Relaxed surfaces of Rb2CuLiY4Ta8O28 (C2)

Miller indices refer to the conventional cell with roughly a = 42.9 Å, b = 5.4 Å, c = 5.3 Å, beta = 91.0°. A slab's termination, or an adsorbate's site, needn't be the most stable one. Unless it was free, the lattice is the bulk crystal's, which may come from another functional.

A (100) slab (1 Cu, 1 Li, 28 O, 2 Rb, 8 Ta and 4 Y atoms), relaxed in r2SCAN:
44
Lattice="5.2986 0 0 0 5.4187 0 0 0 37.3809" pbc="T T F"
Rb 3.703 2.731 8.57
O 3.217 0.015 9.529
O 1.144 2.736 9.538
Ta 3.503 0.112 11.276
O 4.429 1.892 11.345
Ta 0.845 2.818 11.282
O 5.174 4.562 11.404
O 1.928 1.288 11.996
O 2.401 3.995 11.987
O 3.979 0.331 13.501
Y 3.478 2.525 13.52
O 0.359 2.996 13.541
Y 0.852 5.236 13.519
O 2.396 3.998 15.008
O 1.938 1.307 15.07
O 5.19 4.579 15.597
O 4.467 1.863 15.686
Ta 0.825 2.835 15.745
Ta 3.501 0.1 15.759
O 1.119 2.895 17.546
O 3.17 5.259 17.46
Cu 4.986 2.866 18.69
Li 2.337 4.107 18.69
O 3.554 2.895 19.835
O 1.503 5.259 19.921
Ta 1.172 0.1 21.622
Ta 3.849 2.835 21.636
O 0.206 1.863 21.695
O 4.781 4.579 21.784
O 2.735 1.307 22.311
O 2.277 3.998 22.373
O 4.314 2.996 23.84
O 0.694 0.331 23.88
Y 1.195 2.525 23.861
Y 3.821 5.236 23.862
O 2.746 1.288 25.385
O 2.272 3.995 25.394
O 0.244 1.892 26.036
O 4.798 4.562 25.976
Ta 1.17 0.112 26.105
Ta 3.828 2.818 26.099
O 3.529 2.736 27.843
O 1.456 0.015 27.852
Rb 0.97 2.731 28.811

A (100) slab (1 Cu, 1 Li, 28 O, 2 Rb, 8 Ta and 4 Y atoms), relaxed in r2SCAN:
44
Lattice="5.2986 0 0 0 5.4187 0 0 0 37.499" pbc="T T F"
Rb 0.957 2.734 8.631
O 1.448 0.016 9.579
O 3.517 2.735 9.6
Ta 1.154 0.111 11.322
Ta 3.812 2.819 11.348
O 0.226 1.883 11.414
O 4.78 4.572 11.446
O 2.248 3.998 12.042
O 2.723 1.285 12.053
O 0.672 0.306 13.597
Y 1.173 2.53 13.576
O 4.292 3.019 13.559
Y 3.799 5.23 13.577
O 2.715 1.286 15.07
O 2.257 4.017 15.121
O 0.214 1.874 15.663
O 4.786 4.571 15.733
Ta 1.143 0.128 15.801
Ta 3.82 2.808 15.816
O 3.485 2.553 17.518
O 1.431 0.181 17.603
Cu 0 0.155 18.749
Li 2.649 1.396 18.749
O 3.867 0.181 19.896
O 1.813 2.553 19.981
Ta 4.155 0.128 21.698
Ta 1.479 2.808 21.683
O 5.085 1.874 21.836
O 0.512 4.571 21.766
O 2.584 1.286 22.429
O 3.042 4.017 22.378
O 4.626 0.306 23.902
Y 4.126 2.53 23.923
O 1.007 3.019 23.94
Y 1.5 5.23 23.922
O 2.576 1.285 25.446
O 3.05 3.998 25.457
O 5.073 1.883 26.085
O 0.519 4.572 26.053
Ta 4.144 0.111 26.177
Ta 1.487 2.819 26.151
O 3.851 0.016 27.92
O 1.781 2.735 27.899
Rb 4.342 2.734 28.868

A (100) slab (2 Cu, 2 Li, 56 O, 4 Rb, 16 Ta and 8 Y atoms), relaxed in r2SCAN with the first 46 atoms held:
88
Lattice="5.2986 0 0 0 5.4187 0 0 0 58.9209" pbc="T T F"
Cu 4.986 2.843 18.69
Li 2.337 4.142 18.69
O 3.568 2.902 19.885
O 1.531 5.263 19.969
Ta 1.192 0.102 21.663
O 0.212 1.854 21.739
Ta 3.865 2.839 21.675
O 4.808 4.572 21.823
O 2.746 1.314 22.352
O 2.301 4.003 22.412
O 0.712 0.328 23.909
Y 1.21 2.524 23.892
O 4.336 3.01 23.873
Y 3.839 5.237 23.893
O 2.755 1.296 25.409
O 2.294 4.003 25.408
O 0.241 1.874 26.033
O 4.804 4.573 26.015
Ta 1.187 0.113 26.115
Ta 3.854 2.821 26.125
O 1.487 0.016 27.857
O 3.55 2.729 27.864
Rb 1.16 2.693 29.431
Rb 3.826 5.402 29.49
O 1.436 0.02 31.057
O 3.499 2.725 31.064
Ta 1.132 0.112 32.796
Ta 3.799 2.823 32.806
O 0.182 1.864 32.906
O 4.745 4.583 32.888
O 2.692 1.293 33.512
O 2.23 4.005 33.512
O 0.65 0.301 35.048
Y 1.146 2.527 35.028
O 4.274 3.037 35.012
Y 3.776 5.234 35.029
O 2.685 1.294 36.509
O 2.24 4.023 36.569
O 0.178 1.863 37.097
Ta 1.121 0.13 37.246
O 4.773 4.563 37.182
Ta 3.794 2.811 37.257
O 1.417 0.192 39.036
O 3.455 2.554 38.952
Cu 0 0.134 40.23
Li 2.649 1.432 40.23
Rb 3.701 2.738 8.565
O 3.215 0.022 9.524
O 1.142 2.745 9.534
Ta 3.501 0.12 11.272
O 4.428 1.9 11.34
Ta 0.843 2.826 11.278
O 5.172 4.571 11.4
O 1.926 1.296 11.991
O 2.399 4.003 11.983
O 3.977 0.339 13.497
Y 3.476 2.534 13.515
O 0.357 3.005 13.537
Y 0.85 5.245 13.514
O 2.394 4.006 15.004
O 1.936 1.316 15.065
O 5.188 4.587 15.595
O 4.465 1.871 15.679
Ta 0.823 2.843 15.742
Ta 3.499 0.109 15.752
O 1.117 2.898 17.543
O 3.165 5.275 17.454
O 3.868 0.188 41.378
O 1.821 2.566 41.467
Ta 4.163 0.133 43.179
Ta 1.487 2.818 43.169
O 0.521 4.58 43.242
O 5.096 1.878 43.326
O 2.592 1.297 43.916
O 3.05 4.025 43.856
O 4.628 0.296 45.384
Y 4.136 2.536 45.407
O 1.009 3.048 45.424
Y 1.509 5.243 45.406
O 2.587 1.294 46.938
O 3.06 4.005 46.93
O 5.112 1.861 47.521
Ta 4.143 0.116 47.643
Ta 1.484 2.829 47.649
O 0.558 4.609 47.58
O 3.844 0.036 49.387
O 1.77 2.732 49.396
Rb 1.285 0.029 50.356

A (100) slab (2 Cu, 2 Li, 56 O, 4 Rb, 16 Ta and 8 Y atoms), relaxed in r2SCAN with the first 46 atoms held:
88
Lattice="5.2986 0 0 0 5.4187 0 0 0 59.0389" pbc="T T F"
Cu 0 0.134 18.749
Li 2.649 1.432 18.749
O 3.881 0.192 19.944
O 1.844 2.554 20.028
Ta 4.177 0.13 21.734
Ta 1.504 2.811 21.722
O 0.525 4.563 21.798
O 5.121 1.863 21.882
O 3.058 4.023 22.411
O 2.614 1.294 22.471
O 4.649 0.301 23.932
Y 4.152 2.527 23.952
O 1.024 3.037 23.968
Y 1.522 5.234 23.951
O 2.606 1.293 25.467
O 3.068 4.005 25.468
O 5.117 1.864 26.074
O 0.554 4.583 26.092
Ta 4.166 0.112 26.184
Ta 1.5 2.823 26.174
O 3.862 0.02 27.923
O 1.8 2.725 27.916
Rb 4.139 2.693 29.549
Rb 1.473 5.402 29.49
O 3.812 0.016 31.123
O 1.749 2.729 31.116
Ta 4.111 0.113 32.865
O 5.058 1.874 32.947
Ta 1.445 2.821 32.855
O 0.495 4.573 32.965
O 2.543 1.296 33.571
O 3.005 4.003 33.571
O 4.587 0.328 35.071
Y 4.089 2.524 35.088
O 0.962 3.01 35.107
Y 1.459 5.237 35.087
O 2.553 1.314 36.628
O 2.998 4.003 36.568
O 5.086 1.854 37.241
O 0.491 4.572 37.156
Ta 4.107 0.102 37.316
Ta 1.434 2.839 37.305
O 3.768 5.263 39.011
O 1.73 2.902 39.095
Cu 0.313 2.843 40.289
Li 2.962 4.142 40.289
Rb 0.952 2.748 8.629
O 1.442 0.03 9.578
O 3.512 2.75 9.6
Ta 1.149 0.125 11.321
Ta 3.807 2.833 11.348
O 0.221 1.897 11.412
O 4.775 4.586 11.446
O 2.244 4.012 12.042
O 2.717 1.299 12.052
O 0.667 0.321 13.595
Y 1.167 2.544 13.575
O 4.286 3.033 13.559
Y 3.793 5.245 13.575
O 2.709 1.3 15.069
O 2.25 4.031 15.118
O 0.206 1.887 15.664
O 4.78 4.584 15.729
Ta 1.137 0.142 15.8
Ta 3.813 2.822 15.814
O 3.474 2.575 17.515
O 1.428 0.187 17.602
O 4.183 2.896 41.437
O 2.138 5.285 41.524
Ta 1.799 0.113 43.225
Ta 4.475 2.851 43.239
O 0.831 1.875 43.31
O 0.106 4.597 43.375
O 3.361 1.322 43.921
O 2.903 4.01 43.97
O 4.944 3.03 45.444
O 1.325 0.324 45.48
Y 1.818 2.536 45.464
Y 4.444 5.253 45.464
O 3.368 1.302 46.997
O 2.894 4.008 46.986
O 0.836 1.876 47.593
O 0.092 4.606 47.626
Ta 1.805 0.124 47.691
Ta 4.462 2.834 47.718
O 2.099 0.04 49.439
O 4.169 2.739 49.461
Rb 4.659 0.038 50.41
